Relaxed crystal structures

LiB6 (Cmmm), relaxed in r2SCAN:
{"group": "Cmmm", "cell": {"a": 4.777, "b": 9.093, "c": 4.78}, "sites": [["Li", "4i", 0, 0.163, 0], ["B", "8n", 0, 0.4036, 0.1913], ["B", "8o", 0.1922, 0, 0.3207], ["B", "8q", 0.1794, 0.3361, 0.5]]}

NaB6 (Cmmm), relaxed in r2SCAN:
{"group": "Cmmm", "cell": {"a": 4.833, "b": 9.484, "c": 4.866}, "sites": [["Na", "4i", 0, 0.1722, 0], ["B", "8n", 0, 0.4088, 0.1943], ["B", "8o", 0.193, 0, 0.3255], ["B", "8q", 0.1793, 0.3374, 0.5]]}

NaB6 (P6/mmm), relaxed in r2SCAN:
{"group": "P6/mmm", "cell": {"a": 8.183, "c": 4.209}, "sites": [["Na", "2c", "1/3", "2/3", 0], ["Na", "1b", 0, 0, 0.5], ["B", "12q", 0.4471, 0.1203, 0.5], ["B", "6i", 0.5, 0, 0.1976]]}
